Relaxed point defects in AgHg2AlSe4 (I-42m)

Each is one defect in a periodic cell, named by the atoms that it adds and removes. Nearby atoms may have rearranged, and its site needn't be the most stable one. Unless it was free, the lattice is the bulk crystal's, which may come from another functional.

One interstitial H atom (Ag6Al6HHg12Se24, charge +1), loosely relaxed in r2SCAN+rVV10:
49
Lattice="3.0326 -9.0979 -5.7746 3.0326 9.0979 -5.7746 9.0979 -3.0326 5.7746" pbc="T T T"
Hg 6.056 -3.05 -8.697
Se 7.248 1.232 -7.33
Se 7.445 -4.654 -7.096
Se 4.613 -1.453 -7.107
Se 10.709 -1.475 -7.058
Se 4.584 4.674 -7.058
H 8.018 2.104 -6.339
Al 6.028 -6.054 -5.784
Ag 9.021 -3.04 -5.777
Al 12.1 0.006 -5.792
Ag 15.129 -3 -5.749
Al 5.946 -0.062 -5.715
Se 7.484 -7.426 -4.474
Se 4.664 -4.606 -4.463
Se 10.69 -4.624 -4.488
Se 7.432 -1.418 -4.457
Se 13.479 -1.412 -4.45
Se 4.586 1.412 -4.452
Se 10.663 1.381 -4.459
Se 4.632 7.495 -4.462
Se 7.37 4.621 -4.425
Hg 6.29 -9.224 -3.012
Hg 2.855 -5.84 -3.043
Hg 9.162 -6.085 -2.901
Hg 12.083 -3.059 -2.86
Hg 2.971 -0.011 -2.874
Hg 9.046 -0.042 -2.873
Hg 12.064 3.046 -2.886
Hg 9.087 6.012 -2.916
Hg 6.018 -2.992 -2.831
Hg 6 2.939 -2.81
Se 7.745 -4.394 -1.384
Se 10.502 -7.693 -1.299
Se 4.421 -1.586 -1.281
Se 10.507 -1.6 -1.304
Se 1.587 1.619 -1.296
Se 7.696 1.614 -1.3
Se 10.503 4.465 -1.287
Ag 12.087 -6.058 0.02
Al 3.007 -3.016 -0.008
Al 9.096 -3.002 0.011
Ag 6.063 0.027 0.011
Ag 12.073 0.017 0.02
Al 9.086 3.05 0.013
Ag 6.343 -5.71 0.329
Se 10.47 -4.452 1.325
Se 7.646 -1.624 1.317
Se 10.464 1.62 1.334
Hg 9.07 -0.026 2.894

One interstitial H atom (Ag6Al6HHg12Se24, charge -1), loosely relaxed in r2SCAN+rVV10:
49
Lattice="3.0326 -9.0979 -5.7746 3.0326 9.0979 -5.7746 9.0979 -3.0326 5.7746" pbc="T T T"
Hg 5.935 -2.89 -8.489
Se 7.5 1.414 -7.389
Se 10.694 -1.39 -7.164
Se 4.666 4.589 -7.152
Se 7.469 -4.629 -7.114
Se 4.854 -1.191 -6.873
Ag 3.104 -2.87 -5.906
Ag 8.98 2.913 -5.851
Al 6.08 -6.05 -5.801
Ag 9.193 -3.103 -5.824
Al 6.05 6.012 -5.811
Al 6.512 0.454 -5.389
Se 7.53 -7.467 -4.526
Se 4.624 -4.627 -4.55
Se 7.494 -1.579 -4.484
Se 13.431 -1.5 -4.509
Se 4.479 1.433 -4.486
H 7.439 1.394 -4.493
Se 10.67 1.35 -4.495
Se 7.434 4.596 -4.485
Se 4.589 7.375 -4.519
Se 10.759 -4.638 -4.398
Hg 6.07 -9.172 -3.097
Hg 2.958 -6.092 -3.093
Hg 9.079 -6.051 -2.874
Hg 6.052 -3.123 -2.875
Hg 2.976 -0.058 -2.901
Hg 9.018 -0.104 -2.921
Hg 5.961 2.944 -2.907
Hg 12.063 2.931 -2.898
Hg 9.023 6 -2.908
Hg 12.221 -3.147 -2.69
Se 10.529 -7.661 -1.287
Se 7.657 -4.488 -1.253
Se 4.431 -1.653 -1.331
Se 10.493 -1.639 -1.293
Se 1.616 1.6 -1.295
Se 7.694 1.616 -1.314
Se 10.482 4.407 -1.331
Al 9.08 -9.105 -0.035
Al 9.088 -3.042 0.021
Ag 6.104 -0.057 -0.046
Ag 12.026 0.095 -0.024
Al 9.079 3.02 0.029
Ag 12.097 6.034 -0.017
Se 10.454 -4.51 1.316
Se 7.672 -1.651 1.352
Se 10.508 1.673 1.393
Hg 9.089 -0.008 2.907

One interstitial F atom (Ag6Al6FHg12Se24, charge -1), loosely relaxed in r2SCAN+rVV10:
49
Lattice="3.0326 -9.0979 -5.7746 3.0326 9.0979 -5.7746 9.0979 -3.0326 5.7746" pbc="T T T"
Hg 6.028 -3.076 -8.627
Hg 8.987 -0.047 -8.573
Hg 5.974 3.212 -8.509
Se 7.497 -4.65 -7.053
Se 10.78 -1.4 -7.064
Se 7.479 1.496 -7.053
Se 4.671 -1.394 -7.045
Se 4.866 4.876 -6.853
Ag 3.107 3.217 -5.855
Al 6.073 -6.087 -5.771
Ag 9.172 -3.04 -5.793
Al 6.09 0.054 -5.764
Ag 3.021 -8.978 -5.718
Al 12.145 0.003 -5.721
Se 7.428 -7.54 -4.468
Se 4.62 -4.696 -4.496
Se 7.537 -1.366 -4.498
Se 4.632 1.465 -4.508
Se 7.535 4.503 -4.454
Se 10.737 -4.655 -4.398
Se 10.804 1.46 -4.377
Se 4.525 7.501 -4.414
Se 13.571 -1.341 -4.348
Hg 6.11 -3.077 -3.033
Hg 2.947 0.035 -3.035
Hg 9.045 -6.149 -2.938
Hg 9.117 0.038 -2.883
Hg 6.047 3.004 -2.866
Hg 9.101 5.918 -2.854
Hg 12.128 -3.01 -2.828
Hg 12.277 2.966 -2.703
Se 4.455 -1.599 -1.608
Se 7.721 -4.409 -1.388
Se 1.631 1.619 -1.352
Se 10.505 -7.701 -1.314
Se 10.541 -1.554 -1.264
Se 7.723 1.649 -1.279
Se 10.582 4.448 -1.223
Ag 5.998 -0.006 -0.204
Ag 6.221 -6.084 -0.029
Ag 12.109 -6.067 -0.014
Al 9.087 -2.994 -0.01
Al 9.132 3.054 0.057
Al 3.443 -2.635 0.344
Se 10.43 -4.481 1.277
Se 7.608 -1.65 1.272
F 4.464 -1.611 1.324
Se 10.474 1.578 1.367
Hg 9.002 -0.102 2.861

One interstitial F atom (Ag6Al6FHg12Se24, charge +1), loosely relaxed in r2SCAN+rVV10:
49
Lattice="3.0326 -9.0979 -5.7746 3.0326 9.0979 -5.7746 9.0979 -3.0326 5.7746" pbc="T T T"
Ag 6.053 0.047 -11.494
Hg 5.961 -2.942 -8.615
Hg 5.177 3.148 -8.511
Se 7.546 -4.606 -7.219
Se 10.525 -1.27 -7.212
Se 4.333 4.959 -6.985
Se 4.481 -1.699 -6.828
F 6.778 0.682 -6.841
Ag 9.158 -3.065 -5.854
Al 6.356 -6.109 -5.845
Al 12.003 -0.008 -5.822
Al 5.949 -0.202 -5.66
Ag 3.165 2.966 -5.689
Al 6.041 6.066 -5.708
Ag 3.164 -3.551 -5.369
Se 7.919 -7.479 -4.676
Se 10.54 1.494 -4.645
Se 10.762 -4.628 -4.491
Se 7.56 -1.47 -4.451
Se 13.315 -1.508 -4.472
Se 7.485 4.572 -4.536
Se 4.63 7.51 -4.387
Se 4.666 1.309 -4.347
Se 5.151 -4.804 -4.175
Hg 6.232 -8.911 -3.327
Hg 9.193 0.022 -2.921
Hg 6.149 2.963 -2.883
Hg 8.894 6.096 -2.87
Hg 9.227 -6.031 -2.84
Hg 2.884 0.032 -2.797
Hg 12.089 -3.234 -2.682
Se 4.739 -6.581 -2.609
Hg 6.308 -2.753 -2.57
Se 7.876 -4.405 -1.252
Se 10.595 -1.566 -1.275
Se 7.775 1.584 -1.318
Se 10.445 4.56 -1.294
Se 10.522 -7.711 -1.211
Se 4.389 -1.587 -1.24
Se 1.649 1.691 -1.183
Ag 5.971 -5.99 -0.365
Ag 6.392 -0.308 -0.082
Al 9.145 3.025 0.009
Al 9.268 -3.017 0.088
Se 10.639 -4.554 1.317
Se 10.55 1.609 1.324
Se 7.828 -1.75 1.505
Hg 8.771 -5.844 2.667
Hg 9.137 0.08 2.944

One interstitial F atom (Ag6Al6FHg12Se24, atomic moments summing to 0.7 μB), loosely relaxed in r2SCAN+rVV10:
49
Lattice="3.0326 -9.0979 -5.7746 3.0326 9.0979 -5.7746 9.0979 -3.0326 5.7746" pbc="T T T"
Ag 6.034 -0.091 -11.468
Hg 5.948 -3.007 -8.603
Hg 9.038 -0.407 -8.472
Se 7.498 -4.586 -7.154
Se 10.847 -1.619 -7.074
Se 4.531 -1.395 -7.058
Se 4.752 4.471 -7.126
F 6.512 1.212 -6.488
Al 6.068 -5.923 -5.797
Ag 8.985 -2.955 -5.755
Al 12.099 -0.024 -5.791
Al 6.094 5.923 -5.772
Ag 3.064 3.083 -5.675
Al 5.771 0.015 -5.576
Se 4.636 -4.381 -4.677
Se 7.483 -7.407 -4.563
Se 10.742 -4.547 -4.49
Se 13.548 -1.388 -4.467
Se 7.401 -1.316 -4.455
Se 10.644 1.323 -4.46
Se 7.496 4.461 -4.497
Se 4.65 7.327 -4.478
Se 4.369 1.334 -4.196
Hg 3.188 -6.077 -3.071
Hg 9.096 -5.985 -3.018
Hg 9.187 5.843 -2.984
Hg 6.084 -3.074 -2.91
Hg 12.121 -2.934 -2.858
Hg 12.146 2.802 -2.851
Hg 5.986 2.959 -2.904
Hg 9.003 -0.011 -2.8
Hg 2.829 -0.105 -2.569
Se 5.531 -7.032 -2.337
Se 10.388 -7.667 -1.36
Se 7.803 -4.333 -1.341
Se 10.537 -1.525 -1.257
Se 7.641 1.654 -1.257
Se 10.578 4.341 -1.307
Se 4.454 -1.704 -1.243
Se 1.523 1.685 -1.149
Ag 11.843 -5.945 -0.061
Ag 6.229 -6.037 -0.041
Ag 6.049 -0.012 -0.004
Al 9.085 3.053 0.041
Al 9.137 -2.949 0.052
Se 7.649 -1.607 1.35
Se 10.449 1.608 1.365
Se 10.393 -4.424 1.454
Hg 9.056 -0.013 2.966

One interstitial B atom (Ag6Al6BHg12Se24, charge +3), loosely relaxed in r2SCAN+rVV10:
49
Lattice="3.0326 -9.0979 -5.7746 3.0326 9.0979 -5.7746 9.0979 -3.0326 5.7746" pbc="T T T"
Hg 6.594 -3.044 -8.264
Se 4.671 -1.559 -7.22
Se 10.649 -1.132 -7.221
Se 4.691 4.731 -7.097
Se 7.789 -4.935 -7.045
Se 7.433 1.436 -7.039
Ag 9.265 -2.952 -5.973
Al 6.02 -0.078 -5.875
Ag 3.398 2.947 -5.807
Al 6.117 -6.049 -5.705
Ag 14.973 -2.879 -5.675
Al 6.081 6.091 -5.709
Se 7.398 -1.606 -4.64
Se 10.731 -4.635 -4.515
Se 4.68 -4.545 -4.549
Se 4.474 1.032 -4.45
Se 10.706 1.534 -4.519
Se 4.474 7.424 -4.522
Se 13.561 -1.131 -4.358
Se 7.491 4.65 -4.389
Se 7.443 -7.37 -4.26
Hg 5.748 2.971 -3.466
Hg 9.111 -0.153 -3.442
Hg 12.599 -3.246 -3.333
Hg 5.746 -8.992 -3.102
Hg 12.112 3.029 -2.881
Hg 3.244 -5.86 -2.806
Hg 9.162 -5.927 -2.825
Hg 6.095 -3.083 -2.844
Hg 2.843 -0.297 -2.659
Hg 8.702 5.862 -2.366
Se 10.514 -7.572 -1.265
Se 7.708 -4.385 -1.256
Se 4.521 -1.665 -1.225
Se 10.316 -1.269 -1.208
Se 7.926 1.291 -1.233
Se 1.703 1.532 -1.151
Se 10.539 4.431 -1.248
Ag 6.034 -5.997 -0.052
Al 9.08 -9.004 -0.018
Ag 12.09 -5.959 0.033
Al 9.087 -2.934 0.023
B 9.111 0.014 -0.027
Ag 5.761 0.244 -0.041
Al 9.114 2.966 0.021
Se 7.853 -1.219 1.158
Se 10.339 1.254 1.177
Se 10.435 -4.416 1.307
Hg 9.075 -0.11 3.342

One interstitial B atom (Ag6Al6BHg12Se24, charge +1), loosely relaxed in r2SCAN+rVV10:
49
Lattice="3.0326 -9.0979 -5.7746 3.0326 9.0979 -5.7746 9.0979 -3.0326 5.7746" pbc="T T T"
Hg 6.029 -3.014 -8.912
Hg 8.967 0.029 -8.688
Hg 6.125 2.957 -8.604
Se 7.378 -4.647 -7.261
Se 4.745 -1.435 -7.209
Se 4.716 4.628 -7.096
Se 7.551 1.387 -6.992
Al 5.886 -6.006 -5.993
Ag 3.249 -2.995 -5.806
Al 6.108 -0.095 -5.776
Ag 3.174 2.913 -5.804
Ag 9.136 3.083 -5.679
Ag 8.877 -3.352 -5.609
Al 11.987 0.175 -5.435
Se 7.212 -7.607 -4.804
Se 4.649 7.54 -4.573
Se 10.851 -4.608 -4.539
Se 13.548 -1.344 -4.47
Se 4.61 1.201 -4.458
Se 4.64 -4.69 -4.443
Se 7.485 -1.532 -4.445
Se 7.317 4.556 -4.422
Se 10.397 1.325 -4.148
Hg 8.69 -5.778 -3.481
Hg 12.21 -2.958 -2.884
Hg 5.925 2.839 -2.893
Hg 12.109 2.913 -2.861
Hg 5.864 -2.943 -2.773
Hg 2.962 -0.192 -2.763
Hg 8.854 -0.269 -2.558
B 9.797 -8.647 -2.312
Se 8.386 -10.006 -1.785
Se 1.45 1.738 -1.612
Se 7.619 -4.584 -1.479
Se 10.559 -1.755 -1.255
Se 10.57 4.476 -1.316
Se 7.555 1.579 -1.197
Se 4.553 -1.458 -1.106
Se 10.143 -7.288 -0.951
Al 9.149 -3.309 -0.109
Al 9.135 3.006 -0.115
Al 3.077 -3.011 -0.037
Se 7.588 -1.894 0.868
Se 10.567 1.548 1.121
Ag 6.706 0.843 1.224
Se 10.533 -4.617 1.333
Hg 6.342 -3.421 2.507
Hg 8.893 0.071 2.626
Ag 9.138 -2.891 5.667

One interstitial B atom (Ag6Al6BHg12Se24, charge +2, atomic moments summing to 0.7 μB), loosely relaxed in r2SCAN+rVV10:
49
Lattice="3.0326 -9.0979 -5.7746 3.0326 9.0979 -5.7746 9.0979 -3.0326 5.7746" pbc="T T T"
Hg 6.117 -3.015 -8.754
Hg 8.656 0.111 -8.779
Se 10.949 -1.207 -7.432
Se 7.44 -4.709 -7.252
Se 4.736 -1.345 -7.247
Se 4.739 4.666 -7.053
Se 7.485 1.527 -6.995
Al 5.973 -5.971 -5.876
Al 6.063 0.014 -5.803
Ag 3.09 3.081 -5.755
Ag 8.832 -3.222 -5.678
Al 12.089 0.055 -5.674
Ag 3.309 -2.714 -5.61
Se 10.847 -4.438 -4.616
Se 4.619 7.483 -4.614
Se 4.623 -4.576 -4.487
Se 7.504 -1.381 -4.498
Se 13.589 -1.338 -4.495
Se 4.57 1.321 -4.481
Se 7.265 -7.288 -4.389
Se 10.609 1.381 -4.397
Se 7.332 4.52 -4.438
Hg 8.967 -5.576 -3.276
Hg 9.258 5.591 -3.132
Hg 3.064 -6.017 -2.895
Hg 6.014 -2.92 -2.879
Hg 12.181 -2.845 -2.853
Hg 12.188 2.864 -2.903
Hg 3.108 -0.175 -2.805
Hg 8.977 -0.003 -2.759
Hg 6.042 2.736 -2.829
B 9.106 -9.064 -2.66
Se 10.263 -7.834 -1.634
Se 7.675 -4.429 -1.353
Se 10.541 -1.578 -1.289
Se 1.622 1.518 -1.277
Se 10.552 4.297 -1.319
Se 4.66 -1.493 -1.108
Se 7.51 1.443 -1.092
Al 9.211 -3.126 -0.075
Al 9.006 2.984 -0.064
Ag 11.989 6.06 -0.069
Ag 6.133 -5.978 0.044
Al 3.146 -2.991 -0.028
Ag 6.053 0.029 0.876
Se 10.522 -4.53 1.342
Se 7.831 -1.824 1.349
Se 10.5 1.674 1.255
Hg 9.493 -0.208 2.675

One interstitial Na atom (Ag12Al12Hg24NaSe48, charge +1), relaxed in r2SCAN+rVV10:
97
Lattice="-9.0979 -9.0979 -5.7746 9.0979 -9.0979 -5.7746 6.0653 -6.0653 11.5493" pbc="T T T"
Ag 0.032 -18.161 -11.526
Hg -0.034 -15.122 -8.682
Se 4.786 -13.434 -7.264
Se 1.382 -16.797 -7.116
Se -1.417 -13.534 -7.078
Ag 3.115 -14.945 -6.101
Al 0.018 -12.154 -5.766
Al -6.049 -12.124 -5.778
Al 6.1 -12.102 -5.787
Ag -2.988 -9.107 -5.767
Ag 2.992 -21.17 -5.71
Ag -2.951 -15.183 -5.704
Se 4.584 -16.741 -4.493
Se 7.473 -13.555 -4.479
Se -7.457 -10.708 -4.457
Se 4.643 -10.722 -4.486
Se -4.63 -7.488 -4.47
Se 1.424 -19.517 -4.405
Se -1.315 -16.769 -4.395
Se 1.397 -13.603 -4.435
Se -1.359 -10.708 -4.445
Se 1.419 -7.46 -4.44
Se 7.47 -7.518 -4.411
Na 1.696 -16.496 -4.22
Hg -3.118 -12.028 -2.994
Hg -2.938 -6.124 -2.961
Hg 6.037 -15.133 -2.895
Hg 3.061 -12.151 -2.911
Hg 9.129 -12.169 -2.937
Hg -6.036 -9.091 -2.899
Hg 0.023 -9.069 -2.855
Hg 5.985 -9.102 -2.862
Hg 3.058 -6.056 -2.879
Hg 3.375 -18.415 -2.729
Hg -0.184 -14.934 -2.579
Se 1.674 -16.574 -1.37
Se 7.646 -10.576 -1.361
Se 7.698 -16.532 -1.343
Se 4.448 -13.739 -1.297
Se -4.467 -10.501 -1.288
Se 1.665 -10.502 -1.329
Se -1.613 -7.676 -1.286
Se 4.471 -7.644 -1.266
Se 1.635 -4.434 -1.315
Se 4.647 -19.949 -1.163
Se -1.757 -13.536 -1.162
Al 9.024 -9.167 -0.072
Ag 0.039 -18.149 -0.033
Al 3.031 -15.161 0.004
Al 9.105 -15.131 -0.01
Ag 6.048 -12.146 0.049
Al -3.059 -9.072 0.002
Al 3.053 -9.088 0.01
Ag 0.03 -6.05 -0.002
Ag 6.169 -18.103 0.079
Ag 0.064 -12.002 0.093
Se 1.623 -19.801 1.309
Se 7.715 -19.829 1.336
Se -1.611 -16.559 1.307
Se 4.449 -16.564 1.328
Se 10.517 -16.563 1.283
Se 1.625 -13.735 1.315
Se 7.702 -13.738 1.335
Se 4.459 -10.493 1.337
Se 1.635 -7.671 1.315
Se 4.45 -4.468 1.3
Se -1.642 -10.433 1.364
Hg -2.924 -12.243 2.811
Hg 3.027 -18.184 2.887
Hg 9.045 -18.106 2.862
Hg 0.035 -15.181 2.877
Hg 12.101 -15.214 2.935
Hg 6.067 -15.14 2.897
Hg 3.053 -12.132 2.899
Hg 9.104 -12.097 2.888
Hg 0.055 -9.071 2.917
Hg 6.093 -9.088 2.891
Hg 3.023 -6.053 2.915
Se 1.438 -16.771 4.477
Se 7.474 -16.764 4.494
Se -1.359 -13.562 4.477
Se 4.669 -13.527 4.479
Se 10.722 -13.523 4.461
Se 1.441 -10.708 4.471
Se 7.504 -10.69 4.472
Se 4.68 -7.455 4.452
Se 1.436 -4.613 4.476
Ag 9.104 -15.122 5.782
Al 12.134 -12.162 5.823
Al 0.03 -12.12 5.777
Al 6.093 -12.108 5.776
Ag 3.058 -9.069 5.765
Al 6.031 -6.047 5.823
Se 4.681 -10.682 7.07
Se 4.591 -4.651 7.124
Hg 6.087 -9.088 8.671
Se 4.5 -7.651 10.254

One interstitial Zn atom (Ag6Al6Hg12Se24Zn), relaxed in r2SCAN+rVV10:
49
Lattice="3.0326 -9.0979 -5.7746 3.0326 9.0979 -5.7746 9.0979 -3.0326 5.7746" pbc="T T T"
Hg 6.12 -2.941 -8.738
Hg 9.156 -0.009 -8.589
Se 7.46 -4.59 -7.088
Se 4.713 -1.418 -7.07
Se 7.513 1.422 -7.077
Se 4.632 4.605 -7.07
Se 10.752 -1.412 -7.035
Al 6.021 -6.035 -5.857
Ag 3.088 -9.033 -5.781
Ag 9.157 -3.082 -5.757
Ag 3.092 -2.979 -5.751
Al 6.124 -0.007 -5.766
Ag 3.062 2.913 -5.773
Al 6.051 6.043 -5.801
Ag 9.103 3.028 -5.719
Al 12.109 -0.009 -5.625
Se 7.394 -7.48 -4.544
Se 4.646 -4.682 -4.477
Se 7.552 -1.412 -4.467
Se 7.451 4.647 -4.456
Se 4.733 7.549 -4.504
Se 10.802 -4.636 -4.448
Se 13.576 -1.431 -4.406
Se 4.739 1.409 -4.432
Se 10.677 1.415 -4.362
Hg 6.105 -3.038 -3.004
Hg 2.945 0.107 -2.997
Hg 3.051 -6.057 -2.861
Hg 12.164 3.023 -2.852
Hg 9.077 -6.093 -2.795
Hg 12.173 -3.033 -2.842
Hg 9.077 0.013 -2.804
Hg 6.057 3.073 -2.807
Se 4.312 -1.717 -1.521
Se 7.631 -4.485 -1.363
Se 1.555 1.708 -1.423
Se 10.581 4.573 -1.388
Se 10.499 -1.663 -1.309
Se 7.726 1.682 -1.212
Se 10.453 -7.636 -1.05
Al 9.082 -3.11 -0.06
Al 9.256 3.166 -0.037
Ag 5.747 -0.331 0.051
Se 7.701 -1.676 1.235
Se 10.675 1.695 1.197
Se 10.489 -4.461 1.298
Zn 7.29 1.289 1.333
Hg 6.034 -2.974 2.826
Hg 9.065 0.2 2.913

One interstitial Zn atom (Ag12Al12Hg24Se48Zn, charge +2), relaxed in r2SCAN+rVV10:
97
Lattice="-9.0979 -9.0979 -5.7746 9.0979 -9.0979 -5.7746 6.0653 -6.0653 11.5493" pbc="T T T"
Se -1.646 -16.515 -10.207
Hg -0.063 -15.2 -8.534
Se 4.788 -13.518 -7.235
Se -1.446 -13.475 -7.092
Se 1.457 -16.73 -7.02
Al -0.005 -18.168 -5.783
Zn 6.061 -15.152 -5.784
Ag -3.047 -15.132 -5.79
Ag 3.182 -15.112 -5.79
Al -0.011 -12.098 -5.786
Al 6.052 -12.076 -5.783
Ag -3.021 -9.149 -5.801
Se 1.444 -19.629 -4.553
Se -4.622 -13.485 -4.457
Se 1.435 -13.547 -4.538
Se 4.596 -10.683 -4.504
Se -4.761 -7.582 -4.523
Se 4.758 -16.771 -4.358
Se -1.398 -10.688 -4.426
Se 1.487 -7.31 -4.443
Se 7.337 -13.516 -4.339
Hg -2.997 -6.093 -3.413
Hg 0.283 -9.148 -3.091
Hg -0.078 -15.097 -3.022
Hg 2.964 -12.086 -2.954
Hg 6.046 -9.117 -2.954
Hg -3.029 -12.095 -2.83
Hg -6.181 -9.147 -2.831
Hg 3.175 -5.928 -2.823
Hg 2.717 -18.3 -2.719
Hg 9.363 -12.075 -2.711
Hg 6.073 -15.189 -2.38
Se 7.724 -10.486 -1.379
Se -1.729 -7.677 -1.431
Se 4.445 -19.74 -1.342
Se 7.829 -16.709 -1.306
Se 1.58 -16.419 -1.345
Se -1.621 -13.76 -1.33
Se 4.38 -13.617 -1.263
Se -4.492 -10.508 -1.305
Se 1.583 -10.518 -1.287
Se 4.474 -7.689 -1.341
Se 1.601 -4.474 -1.259
Ag 0.025 -18.131 -0.089
Ag 6.053 -24.108 0.003
Al 3.048 -21.166 -0.011
Ag 6.088 -18.184 0.022
Al 9.121 -15.199 0.029
Al 3.037 -15.115 0.043
Ag 0 -12.2 0.013
Ag 6.104 -12.01 0.003
Al -3.049 -9.116 -0.015
Al 3.022 -9.058 -0.037
Ag -0.149 -6.012 0.007
Al 3.022 -3.025 0.005
Se 1.583 -7.623 1.229
Se 7.606 -19.923 1.311
Se 1.624 -19.725 1.266
Se 4.48 -16.542 1.305
Se 7.656 -13.761 1.252
Se -1.622 -10.54 1.263
Se 4.414 -10.47 1.309
Se 7.643 -7.699 1.286
Se 1.557 -1.589 1.259
Se 10.498 -16.585 1.412
Se 1.623 -13.733 1.372
Hg 8.752 -18.091 2.719
Hg 0.12 -9.219 2.738
Hg 9.098 -12.161 2.776
Hg -3.091 -12.09 2.842
Hg 3.164 -6.15 2.769
Hg 3.019 -18.123 2.864
Hg -0.051 -15.174 2.863
Hg 12.141 -15.152 2.948
Hg 6.06 -15.114 2.916
Hg 3.066 -12.112 2.907
Hg 6.057 -9.122 2.904
Se 1.374 -16.771 4.448
Se -1.44 -13.497 4.393
Se 10.743 -13.464 4.425
Se 7.549 -10.708 4.393
Se 1.484 -4.793 4.435
Se 7.5 -16.699 4.525
Se 4.656 -13.517 4.501
Se 1.44 -10.692 4.489
Se 4.648 -7.502 4.472
Al -0.015 -12.129 5.72
Al 6.106 -12.064 5.722
Ag 3.049 -3.128 5.712
Ag 9.132 -15.009 5.8
Ag 2.998 -9.039 5.833
Al 6.058 -6.067 5.766
Se 4.777 -10.578 7.055
Se 7.479 -7.497 7.059
Se 4.646 -4.681 7.098
Hg 6.146 -8.987 8.79
Se 4.474 -7.623 10.299

One interstitial S atom (Ag6Al6Hg12SSe24, charge -2), loosely relaxed in r2SCAN+rVV10:
49
Lattice="3.0326 -9.0979 -5.7746 3.0326 9.0979 -5.7746 9.0979 -3.0326 5.7746" pbc="T T T"
Hg 6.338 -3.133 -8.766
Hg 6.104 3.077 -8.515
Hg 9.129 0.017 -8.381
Se 4.817 -1.398 -7.171
Se 10.953 -1.419 -7.164
Se 4.66 4.733 -7.057
Se 7.528 -4.661 -6.916
Se 7.505 1.475 -6.896
Ag 3.148 -2.929 -5.896
Ag 3.204 -8.974 -5.76
Al 5.916 -6.051 -5.764
Ag 9.201 -2.824 -5.797
Ag 3.035 3.094 -5.754
Al 6.064 -0.011 -5.701
Ag 9.169 3.096 -5.511
Se 7.176 -7.545 -4.477
Se 10.798 -4.451 -4.492
Se 4.578 -4.601 -4.445
Se 7.474 -1.435 -4.387
Se 13.688 -1.361 -4.409
Se 10.761 1.199 -4.417
Se 4.594 1.39 -4.442
Se 7.277 4.667 -4.434
Se 4.774 7.614 -4.417
Hg 9.226 -6.268 -3.198
Hg 12.228 -2.975 -2.894
Hg 2.831 0.029 -2.939
Hg 9.167 5.665 -2.885
Hg 6.229 -3.254 -2.846
Hg 11.926 2.961 -2.837
Hg 8.878 -0.14 -2.499
Hg 5.885 2.702 -2.525
Se 8.407 2.361 -2.294
Se 4.405 -1.682 -1.556
Se 1.521 1.775 -1.487
Se 7.805 -4.721 -1.387
Se 10.622 -7.663 -1.294
Se 10.522 -1.703 -1.212
Se 10.67 4.496 -1.073
Ag 5.84 -0.074 -0.291
Al 9.244 -9.07 0.006
Al 9.109 -3.251 -0.01
Al 3.076 -2.927 -0.009
Al 8.976 2.909 0.033
S 7.468 1.344 0.707
Se 7.582 -1.981 1.218
Se 10.51 -4.627 1.323
Se 10.64 1.691 1.373
Hg 8.854 -0.026 2.576

One interstitial S atom (Ag6Al6Hg12SSe24), loosely relaxed in r2SCAN+rVV10:
49
Lattice="3.0326 -9.0979 -5.7746 3.0326 9.0979 -5.7746 9.0979 -3.0326 5.7746" pbc="T T T"
Hg 5.88 -2.972 -8.833
Se 7.337 -4.626 -7.156
Se 4.745 4.658 -7.229
Se 4.617 -1.372 -7.137
Se 10.719 -1.445 -7.107
Se 7.467 1.316 -7.139
Ag 9.124 -3.172 -6.004
Ag 3.118 -3.13 -5.874
Ag 3.561 2.739 -5.95
Al 6.101 -0.097 -5.776
Al 12.163 -0.078 -5.767
Al 6.09 -6.083 -5.742
Ag 9.03 2.765 -5.665
Se 7.557 -7.464 -4.452
Se 7.514 -1.578 -4.537
Se 13.544 -1.547 -4.473
Se 7.455 4.577 -4.499
Se 4.677 7.434 -4.484
Se 4.707 -4.645 -4.429
Se 10.767 1.286 -4.405
Se 4.77 1.209 -4.306
S 11.799 -5.705 -3.929
Se 10.185 -4.155 -3.878
Hg 6.116 -9.129 -2.967
Hg 3.084 -6.157 -3.004
Hg 8.928 -0.036 -2.97
Hg 5.966 3.138 -2.872
Hg 9.022 5.995 -2.909
Hg 6.025 -2.947 -2.811
Hg 2.845 0.017 -2.8
Hg 12.064 -2.625 -2.564
Hg 8.707 -6.034 -2.531
Se 7.66 1.646 -1.368
Se 10.537 4.36 -1.408
Se 10.451 -7.7 -1.323
Se 4.422 -1.533 -1.261
Se 1.535 1.68 -1.25
Se 10.333 -1.371 -1.082
Se 7.425 -4.348 -1.003
Al 9.388 2.711 -0.137
Ag 12.129 5.946 -0.057
Al 3.056 -3.061 -0.034
Ag 6.189 -0.023 0.028
Al 9.049 -2.988 0.11
Se 10.91 1.264 1.111
Se 10.584 -4.453 1.211
Se 7.679 -1.607 1.486
Hg 9.154 -6.043 2.761
Hg 9.168 0.186 2.806
